Relaxed crystal structures

BaNi2Cl6 (Fd-3m), relaxed in r2SCAN+U:
{"group": "Fd-3m", "origin": 2, "cell": {"a": 12.227}, "sites": [["Ba", "8a", 0.125, 0.125, 0.125], ["Ni", "16d", 0.5, 0.5, 0.5], ["Cl", "48f", 0.4167, 0.125, 0.125]]}

BaNi2Cl6 (P-31m), relaxed in r2SCAN+U:
{"group": "P-31m", "cell": {"a": 6.321, "c": 6.7}, "sites": [["Ba", "1a", 0, 0, 0], ["Ni", "2d", "1/3", "2/3", 0.5], ["Cl", "6k", 0.3724, 0, 0.2954]]}

BaNi2Cl6 (Pnma), relaxed in r2SCAN+U:
{"group": "Pnma", "cell": {"a": 13.294, "b": 9.532, "c": 6.727}, "sites": [["Ba", "4c", 0.0611, 0.25, 0.554], ["Ni", "8d", 0.1334, -0.0029, 0.0628], ["Cl", "8d", -0.0269, 0.04, 0.2279], ["Cl", "8d", 0.2172, 0.0433, 0.3757], ["Cl", "4c", 0.1453, 0.25, -0.0167], ["Cl", "4c", -0.1257, 0.25, -0.1578]]}

BaNi2Cl6 (Pbcn), relaxed in r2SCAN+U:
{"group": "Pbcn", "cell": {"a": 18.34, "b": 6.988, "c": 6.647}, "sites": [["Ba", "4c", 0, 0.2257, 0.75], ["Ni", "8d", 0.1775, 0.362, 0.3506], ["Cl", "8d", 0.0998, 0.0984, 0.4191], ["Cl", "8d", 0.1008, 0.4294, 0.054], ["Cl", "8d", 0.2591, 0.1434, 0.1861]]}

NiCl2 (Pbcn), relaxed in r2SCAN+U:
{"group": "Pbcn", "cell": {"a": 5.528, "b": 6.846, "c": 6.042}, "sites": [["Ni", "4c", 0, 0.1338, 0.25], ["Cl", "8d", 0.2594, 0.3826, 0.4216]]}

BaNi2Cl6 (P-1), relaxed in r2SCAN+U:
{"group": "P-1", "cell": {"a": 7.857, "b": 7.185, "c": 8.648, "alpha": 89.57, "beta": 85.17, "gamma": 102.8}, "sites": [["Ba", "2i", 0.6828, 0.7916, 0.5909], ["Ni", "2i", 0.8955, 0.1024, 0.161], ["Ni", "2i", 0.9018, 0.5955, 0.1603], ["Cl", "2i", 0.8176, 0.8301, 0.9884], ["Cl", "2i", 0.8163, 0.3312, 0.9903], ["Cl", "2i", 0.0014, 0.8746, 0.3195], ["Cl", "2i", -0.0029, 0.3703, 0.3204], ["Cl", "2i", 0.6174, 0.0223, 0.3026], ["Cl", "2i", 0.6235, 0.536, 0.3037]]}

BaNi2Cl6 (P21/c), relaxed in r2SCAN+U:
{"group": "P2_1/n", "cell": {"a": 7.148, "b": 14.34, "c": 8.678, "beta": 89.71}, "sites": [["Ba", "4e", 0.1292, 0.8246, 0.4345], ["Ni", "4e", 0.1251, 0.0534, 0.1568], ["Ni", "4e", 0.622, 0.0521, 0.1591], ["Cl", "4e", 0.1202, 0.2017, 0.2725], ["Cl", "4e", 0.6231, 0.2004, 0.2735], ["Cl", "4e", 0.1288, 0.4976, 0.18], ["Cl", "4e", 0.6259, 0.4975, 0.177], ["Cl", "4e", 0.1266, 0.9042, 0.0217], ["Cl", "4e", 0.6237, 0.9017, 0.0215]]}

BaNi2Cl6 (P-1), relaxed in r2SCAN+U:
{"group": "P-1", "cell": {"a": 7.333, "b": 7.105, "c": 38.407, "alpha": 92.65, "beta": 87.33, "gamma": 90}, "sites": [["Ba", "2i", 1.0628, 0.2125, 0.3498], ["Ba", "2i", 0.515, 0.7153, 0.361], ["Ba", "2i", 1.0047, 0.738, 0.4517], ["Ba", "2i", 0.5189, 0.2378, 0.4511], ["Ni", "2i", 0.9402, 0.1345, 0.038], ["Ni", "2i", 0.9402, 0.6345, 0.038], ["Ni", "2i", 0.8217, 0.9035, 0.1139], ["Ni", "2i", 0.8217, 0.4035, 0.1139], ["Ni", "2i", 0.7065, 0.1725, 0.19], ["Ni", "2i", 0.7071, 0.6725, 0.1902], ["Ni", "2i", 0.5941, 0.9426, 0.2669], ["Ni", "2i", 0.5941, 0.4408, 0.2669], ["Cl", "2i", 0.8072, 0.8761, 1.0043], ["Cl", "2i", 0.8072, 0.3761, 1.0043], ["Cl", "2i", 1.0734, 0.8928, 0.0716], ["Cl", "2i", 1.0734, 0.3929, 0.0716], ["Cl", "2i", 0.688, 0.1451, 0.0803], ["Cl", "2i", 0.688, 0.6451, 0.0803], ["Cl", "2i", 0.9564, 0.1618, 0.1472], ["Cl", "2i", 0.9564, 0.6618, 0.1474], ["Cl", "2i", 0.571, 0.914, 0.1567], ["Cl", "2i", 0.571, 0.4144, 0.1567], ["Cl", "2i", 0.4599, 1.1834, 0.2337], ["Cl", "2i", 0.461, 0.6834, 0.2336], ["Cl", "2i", -0.1576, 0.4288, 0.2231], ["Cl", "2i", -0.1576, 0.9327, 0.2231], ["Cl", "2i", 0.334, 0.4532, 0.308], ["Cl", "2i", 0.334, 0.9509, 0.308], ["Cl", "2i", 0.7385, 0.2, 0.3001], ["Cl", "2i", 0.759, 0.699, 0.2961], ["Cl", "2i", 0.7815, 0.4703, 0.4006], ["Cl", "2i", 0.7815, -0.0201, 0.4005], ["Cl", "2i", 0.2641, 0.4699, 0.4055], ["Cl", "2i", 0.2641, 0.9829, 0.4055], ["Cl", "2i", 0.7484, 0.4999, 0.4999], ["Cl", "2i", 0.7484, 0.0001, 0.4999]]}

BaNi2Cl6 (P-1), relaxed in r2SCAN+U:
{"group": "P-1", "cell": {"a": 9.372, "b": 9.083, "c": 22.826, "alpha": 87.68, "beta": 90.56, "gamma": 83.49}, "sites": [["Ba", "2i", 0.8665, 0.9304, 0.4026], ["Ba", "2i", 0.3668, 0.93, 0.4027], ["Ba", "2i", 0.1171, 0.4297, 0.4027], ["Ba", "2i", 0.6171, 0.4299, 0.4024], ["Ni", "2i", 0.0052, -0.0098, 0.1322], ["Ni", "2i", 0.3798, 0.865, 0.1315], ["Ni", "2i", 0.7549, 0.7399, 0.1325], ["Ni", "2i", 0.13, 0.6152, 0.1319], ["Ni", "2i", 0.5046, 0.4902, 0.1318], ["Ni", "2i", 0.8798, 0.365, 0.1328], ["Ni", "2i", 0.2546, 0.24, 0.1323], ["Ni", "2i", 0.6297, 0.1151, 0.1326], ["Cl", "2i", 0.2109, 0.0376, 0.0737], ["Cl", "2i", 0.5868, 0.9122, 0.0741], ["Cl", "2i", 0.9605, 0.7871, 0.0741], ["Cl", "2i", 0.336, 0.6618, 0.0733], ["Cl", "2i", 0.7117, 0.5368, 0.0742], ["Cl", "2i", 0.0855, 0.4118, 0.0742], ["Cl", "2i", 0.461, 0.2865, 0.0741], ["Cl", "2i", 0.8359, 0.1622, 0.0745], ["Cl", "2i", 0.799, 0.943, 0.1909], ["Cl", "2i", 0.1744, 0.8184, 0.1895], ["Cl", "2i", 0.548, 0.6927, 0.1898], ["Cl", "2i", 0.924, 0.5682, 0.1909], ["Cl", "2i", 0.2981, 0.4438, 0.1901], ["Cl", "2i", 0.6728, 0.3185, 0.1907], ["Cl", "2i", 0.0492, 0.1928, 0.1906], ["Cl", "2i", 0.4234, 0.0674, 0.1905], ["Cl", "2i", 0.1071, 0.1023, 0.4566], ["Cl", "2i", 0.607, 0.1027, 0.4566], ["Cl", "2i", 0.3578, 0.6019, 0.4565], ["Cl", "2i", 0.8571, 0.602, 0.4565], ["Cl", "2i", 0.6237, 0.7635, 0.3463], ["Cl", "2i", 0.1228, 0.7615, 0.347], ["Cl", "2i", 0.8737, 0.2626, 0.3457], ["Cl", "2i", 0.3736, 0.262, 0.3459]]}

BaNi2Cl6 (P21/m), relaxed in r2SCAN+U:
{"group": "P2_1/m", "cell": {"a": 7.099, "b": 9.436, "c": 6.734, "beta": 104.54}, "sites": [["Ba", "2e", 0.1409, 0.25, 0.5094], ["Ni", "2a", 0, 0, 0], ["Ni", "2b", 0.5, 0, 0], ["Cl", "2e", 0.9728, 0.25, 0.8948], ["Cl", "2e", 0.4797, 0.25, 0.8925], ["Cl", "4f", 0.3078, 0.0404, 0.2398], ["Cl", "4f", 0.8112, 0.0451, 0.2518]]}

BaNi2Cl6 (P-1), relaxed in r2SCAN+U:
{"group": "P-1", "cell": {"a": 6.207, "b": 8.082, "c": 18.817, "alpha": 81.95, "beta": 89.65, "gamma": 89.56}, "sites": [["Ba", "2i", 0.0628, 0.4346, 0.3798], ["Ba", "2i", 0.4593, 0.9561, 0.3607], ["Ni", "1a", 0, 0, 0], ["Ni", "1b", 0, 0, 0.5], ["Ni", "2i", 0.0048, 0.7241, 0.1591], ["Ni", "2i", 0.4876, 0.4234, 0.7609], ["Ni", "2i", 0.4997, 0.1361, 0.9204], ["Cl", "2i", 0.0662, 0.9349, 0.6279], ["Cl", "2i", 0.1536, 0.5318, 0.7923], ["Cl", "2i", 0.1651, 0.2644, 0.9556], ["Cl", "2i", 0.1661, 0.7296, 0.4751], ["Cl", "2i", 0.1662, 0.9925, 0.1148], ["Cl", "2i", 0.1816, 0.7386, 0.2705], ["Cl", "2i", 0.3224, 0.1592, 0.4816], ["Cl", "2i", 0.3315, 0.143, 0.8019], ["Cl", "2i", 0.3355, 0.8723, 0.9631], ["Cl", "2i", 0.3418, 0.6002, 0.1223], ["Cl", "2i", 0.3689, 0.3036, 0.2714], ["Cl", "2i", 0.3961, 0.4158, 0.6368]]}
